Relaxed structures: amorphous As14Ge14Se58Te14

A learned potential made each cell by melting and quenching, and DFT then relaxed it at 0 K.

A cell of the glass, with its volume free (As14Ge14Se58Te14), relaxed in r2SCAN+rVV10:
100
Lattice="14.5567 0 0 0 14.5567 0 0 0 14.5567" pbc="T T T"
Se 14.236 5.014 0.316
Se 12.658 1.748 0.729
Se 5.969 7.825 0.665
Se 1.167 8.92 0.66
Ge 6.208 10.139 0.655
Te 10.392 12.994 0.669
Ge 12.087 4.061 0.831
Ge 5.64 1.89 0.904
Se 3.68 3.207 1.089
Se 12.536 8.121 1.087
Se 4.25 11.186 1.539
Se 5.399 14.235 1.663
Se 9.108 1.532 1.904
Se 7.389 3.153 1.907
Se 13.496 11.935 2.033
Se 9.202 6.407 2.144
Se 8.007 10.258 2.192
Te 11.621 10.22 2.327
Se 0.534 4.298 2.384
Ge 14.184 2.047 2.492
As 8.525 12.591 2.549
Se 0.928 0.128 2.863
Ge 1.78 8.488 2.926
Te 11.003 4.758 3.105
Se 3.343 6.686 3.097
Te 5.54 7.885 3.381
Se 14.332 7.623 3.919
As 6.082 0.08 3.952
Ge 13.764 13.344 4.026
Se 2.362 10.401 4.208
Se 11.774 0.293 4.298
Se 10.143 12.214 4.283
Se 12.895 2.372 4.474
As 4.238 3.268 4.51
Se 5.512 12.337 4.518
Se 4.083 0.902 5.001
Se 8.884 2.45 5.234
Se 2.064 3.599 5.503
Se 8.569 6.2 5.548
Te 8.828 10.05 5.693
Se 0.819 7.315 6.025
As 8.315 0.214 6.074
Se 4.966 7.999 6.167
Ge 1.291 9.633 6.201
Se 5.435 4.162 6.432
Te 6.926 11.826 6.587
Se 13.785 10.785 6.675
Te 7.248 7.939 7.015
Te 10.528 3.14 7.069
Se 2.668 12.474 7.176
Se 14.066 0.181 7.317
Se 11.926 6.581 7.314
Ge 3.339 3.955 7.479
As 9.704 5.6 7.568
Se 10.08 14.422 7.726
Ge 0.36 12.59 7.759
Te 6.385 0.677 7.901
Se 2.738 10.273 8.003
Se 2.485 5.716 8.807
Se 3.138 2.235 9.116
As 9.081 11.757 9.262
Ge 8.48 0.549 9.399
As 11.542 7.833 9.366
Te 12.74 4.309 9.638
As 14.428 0.384 9.73
Se 11.431 11.501 9.691
Se 6.018 10.085 9.773
Te 6.501 3.883 10.038
Se 7.082 6.3 10.049
Te 14.07 8.474 10.045
Se 0.178 12.566 10.11
As 1.854 3.919 10.338
Se 8.275 9.692 10.269
As 12.071 0.695 10.559
Te 8.893 2.682 10.815
Se 11.093 5.962 10.795
Se 8.441 13.345 11.014
Se 4.129 13.095 11.124
Se 12.916 2.702 11.645
Ge 5.183 11.089 11.81
Se 3.273 4.726 12.146
As 11.186 11.889 12.1
Se 14.206 7.385 12.309
As 6.759 7.109 12.404
Se 3.671 9.421 12.537
Se 12.492 13.925 12.519
Se 1.981 1.057 12.659
Se 9.049 7.763 12.962
Se 5.721 1.66 13.086
Se 13.124 10.807 13.053
Ge 3.575 2.705 13.317
As 12.274 8.578 13.266
Se 6.965 11.389 13.337
As 3.419 13.785 13.355
Se 6.954 4.983 13.522
Se 10.512 4.209 13.665
Se 1.474 12.433 13.833
Te 9.001 0.526 14.079
Ge 8.988 5.856 14.411
Ge 2.723 10.505 14.427

A cell of the glass, with its volume free (As14Ge14Se58Te14), relaxed in r2SCAN+rVV10:
100
Lattice="14.5283 0 0 0 14.5283 0 0 0 14.5283" pbc="T T T"
Se 0.878 7.833 0.033
Ge 2.267 12.024 -0.001
Se 10.128 2.111 0.381
Se 13.896 2.351 0.446
As 8.897 5.104 0.509
Te 7.635 12.528 0.482
Se 11.886 13.15 0.475
Te 8.21 9.713 0.664
As 14.21 9.808 0.83
Ge 12.039 0.923 1.132
Se 1.026 13.489 1.438
Se 0.368 6.047 1.485
Se 3.546 10.725 1.522
Te 6.523 0.568 1.688
Se 5.712 3.171 1.742
As 3.224 3.16 1.95
Se 4.14 6.471 2.071
Te 10.45 9.662 2.173
As 4.146 14.093 2.517
Se 9.23 5.8 2.821
Ge 1.998 6.715 3.093
Te 5.908 7.947 3.294
Se 3.052 1.438 3.574
Se 13.384 3.578 3.619
Te 12.183 1.203 3.72
As 8.582 3.69 3.841
Se 1.522 8.884 3.936
Se 10.757 13.003 3.862
Se 6.172 3.807 4.011
Se 8.558 9.504 4.374
As 7.609 11.655 4.357
Se 5.302 11.038 4.691
Te 12.232 7.133 4.804
Te 4.467 13.426 5.037
As 11.78 4.488 5.127
Se 1.813 5.482 5.126
Se 7.961 0.923 5.417
Se 13.164 11.787 5.525
Se 5.849 7.109 5.726
Ge 9.799 13.944 5.71
Se 0.432 0.513 5.818
Ge 1.193 7.644 5.947
As 8.225 6.739 5.982
Se 8.333 4.304 6.173
Se 0.88 11.194 6.22
Se 8.534 12.106 6.711
Se 3.744 2.248 6.925
Se 13.525 7.741 6.875
Ge 13.241 13.724 6.886
Se 13.02 4.059 7.149
Se 2.952 8.591 7.27
Se 11.214 0.345 7.373
Ge 1.855 0.941 7.649
Se 7.519 1.01 7.724
As 6.61 13.299 7.825
Se 6.286 9.959 8.075
Se 8.343 6.759 8.413
Ge 1.159 11.99 8.445
Se 10.584 10.026 8.562
Se 2.911 13.598 8.626
Se 2.434 4.994 8.746
Te 11.2 3.715 8.899
Ge 8.366 9.098 8.927
Ge 4.049 3.3 9.025
Se 0.246 1.987 9.054
Se 13.629 12.908 9.09
Se 6.242 4.079 9.447
Ge 2.295 8.579 9.537
Se 7.109 13.061 10.13
Se 0.359 7.414 10.265
Se 2.119 10.808 10.271
As 5.998 10.843 10.345
Te 11.065 6.042 10.352
Se 4.334 7.769 10.559
Se 3.727 1.89 10.897
Ge 1.723 5.568 10.904
Te 11.354 9.751 10.956
Ge 1.379 2.021 11.09
Se 7.854 9.54 11.219
Se 8.83 2.115 11.356
Se 11.927 0.708 11.881
As 5.832 4.237 11.855
Se 10.366 11.913 11.912
Se 7.535 5.926 12.096
Se 0.563 3.969 12.224
Se 0.868 0.002 12.276
Se 3.383 6.542 12.315
As 12.428 12.976 12.598
Se 6.864 2.204 12.667
Te 12.138 5.33 12.846
Te 3.923 13.221 12.886
As 9.804 0.642 12.959
As 5.938 11.622 13.169
Se 0.688 10.713 13.337
Te 4.714 9.524 14.161
Se 6.96 6.436 14.319
Se 10.573 6.696 14.282
Se 3.192 1.919 14.426
Se 12.044 9.649 14.407
Ge 1.062 0.823 14.513

A cell of the glass, with its volume free (As14Ge14Se58Te14), relaxed in r2SCAN+rVV10:
100
Lattice="14.7335 0 0 0 14.7335 0 0 0 14.7335" pbc="T T T"
Se 0.994 7.988 0.137
As 8.434 10.881 0.11
Se 10.71 5.585 0.24
Se 6.005 10.71 0.173
Ge 5.675 3.604 0.566
Ge 13.414 7.705 0.647
Se 7.37 5.276 0.678
Se 2.257 12.903 0.799
Se 6.559 1.431 0.859
Te 2.879 1.729 1.329
As 8.726 2.098 1.792
Ge 10.881 14.015 2.131
Se 14.361 14.329 2.137
Se 3.916 3.893 2.179
Se 3.518 9.458 2.364
Se 8.573 11.092 2.511
Ge 6.218 11.497 2.467
Ge 11.061 5.984 2.58
Ge 2.31 11.514 2.722
Se 12.493 0.811 2.93
Se 12.729 7.68 2.917
Se 11.543 11.862 2.914
Ge 7.566 5.361 3.03
Se 8.836 0.059 3.105
Se 0.231 10.542 3.272
Te 5.251 13.83 3.319
As 14.158 4.656 3.52
Se 9.162 7.045 3.508
Ge 13.718 12.527 3.548
Se 11.797 4.062 3.71
Se 8.049 3.188 3.857
Se 5.537 6.26 3.878
Se 5.227 9.875 3.9
Se 0.389 2.696 4.538
Se 3.23 12.771 4.523
Te 3.935 1.582 5.424
Se 14.342 5.894 5.622
As 6.566 7.48 5.706
Se 13.866 13.396 5.78
Te 2.428 6.978 5.887
Se 5.341 3.703 5.985
Se 10.047 12.483 5.982
As 14.576 3.677 6.719
Se 13.026 9.806 6.827
As 0.687 10.333 6.823
Se 6.773 11.879 6.78
Ge 12.23 12.046 6.844
Se 11.791 1.274 6.945
Se 9.415 9.231 6.909
Se 7.628 5.52 6.961
Se 4.656 7.991 6.987
Te 10.284 3.276 7.319
Se 4.808 0.742 7.707
Se 1.989 4.055 7.671
Se 1.23 8.138 7.774
As 8.901 11.434 7.824
Se 0.924 0.424 7.929
As 6.108 2.8 8.063
Se 11.611 6.827 8.306
As 2.371 13.209 8.451
Se 8.672 0.148 8.891
Ge 11.07 0.094 8.902
Ge 9.541 7.865 8.85
Se 0.788 11.463 8.941
Se 7.611 6.436 9.13
Te 5.623 11.963 9.066
Se 12.069 12.677 9.131
As 2.155 2.125 9.164
Te 11.517 4.55 9.43
Se 4.801 4.276 9.582
Se 6.111 9.529 9.632
Se 3.39 7.686 10.737
Te 0.193 2.831 10.82
Se 9.828 9.15 10.827
Se 11.699 1.211 10.887
As 13.984 0.394 10.951
Se 5.794 0.946 11.027
Te 2.444 14.03 10.98
Ge 8.117 0.421 11.183
Se 14.229 7.798 11.152
Se 8.26 3.887 11.258
Te 1.441 6.187 11.343
Ge 5.943 3.311 11.412
As 7.583 9.725 11.532
Se 8.438 12.984 12.042
Se 0.911 11.158 12.38
Te 4.342 12.641 12.408
Te 6.961 7.397 12.532
Se 9.02 2.112 12.605
Te 4.416 8.203 13.034
Ge 14.597 9.153 13.092
Se 4.594 4.057 13.222
Se 14.012 14.606 13.327
As 2.745 11.13 13.903
Se 1.647 2.644 13.984
Se 12.482 9.5 14.172
Te 13.929 2.151 14.423
As 8.306 13.344 14.417
Se 13.009 5.543 14.478
Se 10.651 13.946 14.497

A cell of the glass, with its volume free (As14Ge14Se58Te14), relaxed in r2SCAN+rVV10:
100
Lattice="14.6175 0 0 0 14.6175 0 0 0 14.6175" pbc="T T T"
Se 10.971 9.233 0.252
As 4.601 10.566 0.479
Se 7.018 10.473 0.762
Se 7.932 3.197 0.989
Te 14.53 11.238 1.06
Se 11.427 0.616 1.25
Te 11.541 5.359 1.282
Ge 7.323 0.994 1.414
Te 4.708 1.012 1.455
Se 4.018 7.487 1.612
Te 5.208 3.782 1.766
Se 9.965 11.877 2.075
Se 0.427 5.889 2.176
As 13.814 7.992 2.182
Se 0.833 9.693 2.859
Te 3.806 11.311 2.944
Ge 10.15 14.072 2.909
Se 0.382 14.187 2.913
Ge 2.587 6.212 3.049
Ge 12.92 0.758 3.084
Se 10.071 5.184 3.353
Se 5.748 12.886 3.394
Se 13.375 3.033 3.51
Se 3.164 3.985 3.55
Se 8.109 0.433 3.607
Se 9.19 8.86 3.603
As 10.506 10.813 4.186
Te 6.702 6.131 4.332
Se 6.988 3.581 4.403
Ge 10.712 7.216 4.395
Se 12.93 7.986 4.418
Te 1.511 0.91 4.78
As 6.735 11.213 4.839
Se 11.632 14.261 4.768
Se 2.876 7.589 4.975
Se 8.912 11.998 5.598
Ge 13.199 2.955 5.867
As 4.528 6.069 5.89
Te 2.19 12.54 5.912
Se 13.962 5.094 6.527
Se 14.041 10.705 6.509
Se 4.22 14.017 6.546
Se 14.399 1.001 6.638
As 6.081 3.235 6.69
Se 11.018 3.025 6.83
Se 10.339 7.041 6.754
Se 7.02 1.042 6.981
Se 2.991 10.294 7.043
Te 5.876 12.194 7.204
Ge 11.753 5.237 7.395
Te 11.778 10.262 7.529
Se 5.21 7.689 7.598
Se 7.776 4.544 7.786
Se 2.503 4.517 7.957
Ge 0.942 9.86 8.136
Se 0.185 7.64 8.544
Te 8.186 10.549 8.716
Se 11.777 12.494 8.766
Ge 6.447 6.142 8.939
As 6.514 1.336 9.416
As 1.07 3.213 9.423
As 2.173 6.492 9.4
As 8.564 13.143 9.435
Se 11.779 5.667 9.729
Se 8.872 1.554 9.801
Se 2.47 12.611 9.818
Se 2.851 1.684 10.131
Se 8.105 7.278 10.241
Se 12.003 3.368 10.34
Se 1.008 10.814 10.33
Se 6.328 13.685 10.28
Se 4.971 4.986 10.407
Se 13.799 0.262 10.798
Te 6.842 9.399 10.842
Ge 11.366 11.605 10.934
Ge 1.532 14.483 10.924
Se 1.117 5.034 11.028
Se 11.056 9.25 10.976
Se 9.546 12.921 11.624
Se 8.875 4.577 11.655
Ge 6.568 4.603 12.139
As 8.744 2.156 12.163
Se 6.339 2.246 12.497
Se 2.998 7.714 12.53
Se 14.098 7.936 12.477
Se 12.921 11.805 12.725
Te 12.176 3.567 12.863
Ge 12.376 9.497 12.959
As 13.989 0.59 13.211
Se 1.623 14.333 13.318
Se 14.584 2.927 13.363
As 7.009 12.21 13.721
Se 6.459 6.34 13.775
Se 1.629 10.758 13.859
Ge 4.119 6.354 14.143
As 1.257 8.37 14.069
Te 10.066 6.961 14.225
Se 4.727 12.839 14.18
Se 3.54 4.072 14.27
Se 8.315 14.206 14.405

A cell of the glass, with its volume free (As14Ge14Se58Te14), relaxed in r2SCAN+rVV10:
100
Lattice="14.6428 0 0 0 14.6428 0 0 0 14.6428" pbc="T T T"
As 14.18 9.662 0.099
As 8.626 4.653 0.238
Ge 12.889 12.911 0.354
Se 14.489 3.362 0.455
As 2.852 8.714 0.97
Te 10.402 13.362 1.053
Te 4.906 0.879 1.246
Ge 2.084 3.49 1.202
As 6.587 8.723 1.176
Se 9.172 11.105 1.313
Se 5.648 6.514 1.434
Se 10.39 3.837 1.711
Se 13.308 6.596 1.67
Se 4.678 10.101 1.758
Se 2.478 1.314 2.046
Se 14.448 12.455 2.119
As 6.926 13.138 2.707
Se 2.34 5.2 2.905
Se 1.421 8.929 2.928
Se 12.213 1.093 2.976
Ge 0.514 6.716 3.116
Se 5.768 3.783 3.358
Se 8.383 0.273 3.529
Se 8.273 11.242 3.485
Se 8.64 6.287 3.58
As 9.049 3.952 3.703
As 6.157 6.148 3.779
Ge 13.41 13.837 3.807
Te 13.375 3.193 3.857
As 13.008 10.469 4.347
Se 5.245 13.633 4.417
Se 11.771 12.47 4.842
Te 11.811 7.043 4.859
Te 1.78 12.266 5.031
Se 3.783 8.301 5.239
Se 14.25 6.332 5.31
Se 0.521 14.482 5.27
Te 11.124 3.35 5.524
Ge 7.138 14.603 5.514
Ge 5.317 3.186 5.648
Se 3.272 2.059 5.954
Se 11.67 9.297 5.986
Se 7.533 8.816 6.114
Se 0.112 10.678 6.061
Te 3.113 6.306 6.666
Se 7.681 12.602 6.722
Se 7.079 1.975 6.751
Te 5.246 9.686 6.802
Se 10.439 0.463 7.006
Se 5.349 5.139 7.046
Se 8.543 5.214 7.26
As 10.938 5.087 7.678
Se 13.918 4.004 7.976
Ge 8.165 7.449 7.951
As 2.912 3.033 8.182
Te 4.75 12.999 8.273
Ge 9.291 13.501 8.252
Te 12.618 0.155 8.632
Se 1.876 9.255 8.702
Se 1.245 1.45 8.885
Se 10.164 8.244 8.913
As 0.554 5.781 9.065
Se 13.229 7.144 9.32
Se 10.797 11.935 9.3
Se 10.468 3.525 9.41
Ge 12.667 2.635 9.532
Te 14.178 9.533 9.546
Se 4.59 2.072 9.676
Se 6.547 7.365 9.744
Se 7.05 10.666 9.77
Se 8.006 14.558 9.933
Ge 9.354 10.212 10.082
Se 2.927 12.922 10.05
Ge 2.819 0.633 10.434
As 6.321 12.938 10.378
Te 3.664 6.023 10.606
Te 3.265 8.702 10.828
Se 14.303 13.852 10.791
Se 1.383 5.014 11.209
Se 7.938 6.153 11.213
Se 13.522 2.894 11.716
Se 10.699 0.329 11.833
Ge 13.06 0.589 12.174
Se 6.23 1.852 12.296
Se 9.947 9.655 12.34
Se 2.336 0.748 12.749
Ge 8.373 7.892 12.801
Se 9.65 3.642 12.934
Se 13.096 6.394 12.916
Se 0.003 8.161 12.893
Se 13.149 11.312 13.296
Se 6.255 8.84 13.43
Ge 4.234 1.896 13.616
Te 7.543 0.245 13.826
As 9.982 1.43 13.859
Se 3.61 4.153 14.147
Se 13.652 0.43 14.449
Se 1.783 10.516 14.397
As 0.087 5.755 14.548
Se 9.564 6.899 14.599

A cell of the glass, with its volume free (As14Ge14Se58Te14), relaxed in r2SCAN+rVV10:
100
Lattice="14.5603 0 0 0 14.5603 0 0 0 14.5603" pbc="T T T"
As 4.43 5.741 0.158
Se 13.451 8.465 0.165
Te 5.221 12.163 0.208
Se 2.631 0.07 0.662
Se 6.328 8.411 0.88
As 0.826 12.994 0.938
Se 10.154 9.383 1.153
Se 13.563 0.004 1.313
Ge 7.935 10.099 1.282
Se 10.228 13.7 1.639
Se 0.839 5.744 1.718
Te 0.77 3.18 1.819
Se 5.783 4.834 1.972
Se 12.975 11.28 2.399
Ge 6.984 6.828 2.512
Se 9.229 6.034 2.651
As 12.242 13.525 3.047
Te 8.264 2.611 3.163
Ge 10.281 8.118 3.164
Te 8.296 14.369 3.156
As 4.747 12.64 3.309
Se 12.595 7.7 3.429
Se 7.708 11.089 3.441
Te 11.692 2.899 3.451
Se 4.114 10.336 3.697
Se 4.226 2.18 3.822
Se 2.54 13.569 3.79
Se 14.272 2.828 4.073
Se 0.885 9.401 4.052
As 13.11 9.876 4.383
Se 6.341 7.479 4.69
As 6.132 9.865 4.855
Te 2.612 5.548 5.238
Se 9.695 9.145 5.238
As 5.408 3.692 5.322
As 3.571 0.502 5.402
Te 5.762 13.525 5.64
Se 7.64 2.795 5.68
Se 10.859 2.324 5.771
Se 0.015 5.576 5.771
Se 14.358 13.905 6.102
Ge 1.276 8.887 6.329
As 11.032 7.493 6.483
Se 3.325 7.652 6.497
Te 10.704 13.127 6.464
Se 8.593 11.778 7.159
Se 14.407 7.283 7.347
Se 9.349 6.052 7.403
As 13.728 11.876 7.36
Se 4.868 2.837 7.53
As 2.451 2.879 7.477
Te 11.131 4.224 7.525
Se 1.345 10.738 7.779
Se 13.725 2.419 7.918
Se 5.249 10.536 8.033
Ge 0.186 0.3 8.242
Se 11.833 9.028 8.228
As 4.01 12.629 8.187
Te 10.16 0.405 8.474
Se 2.354 0.847 8.993
Se 8.155 8.854 9.041
Te 5.859 14.43 8.991
Se 2.114 4.591 9.15
Ge 8.987 12.778 9.297
Se 13.775 13.092 9.475
Se 6.141 6.111 9.578
Ge 14.559 3.721 9.744
Se 2.938 8.076 9.999
Ge 10.262 9.404 9.952
Se 12.934 5.442 10.137
Ge 4.379 9.994 10.181
Se 3.308 12.063 10.512
Se 10.563 11.648 10.646
Se 7.099 13.005 10.678
Se 14.365 9.411 10.937
Se 5.381 2.801 10.957
As 7.325 7.672 10.996
Se 10.488 2.793 11.294
As 4.74 5.146 11.318
Se 14.426 2.573 11.829
Ge 12.466 3.936 11.937
Se 5.878 9.369 11.906
Se 10.777 8.246 11.994
Ge 1.641 8.317 11.972
Se 1.187 6.049 12.502
Ge 12.768 9.415 12.673
Se 2.872 0.473 12.84
Te 0.234 12.562 12.942
Ge 4.666 2.051 13.083
Se 6.246 5.622 13.143
Te 10.338 1.252 13.338
Se 3.288 11.209 13.378
Se 12.444 11.725 13.393
Se 2.578 9.041 14.046
Se 12.166 4.938 14.057
Se 7.674 11.699 14.132
Se 3.302 3.694 14.155
Ge 14.163 6.242 14.284
Se 6.362 0.963 14.38
Te 8.283 2.65 14.482
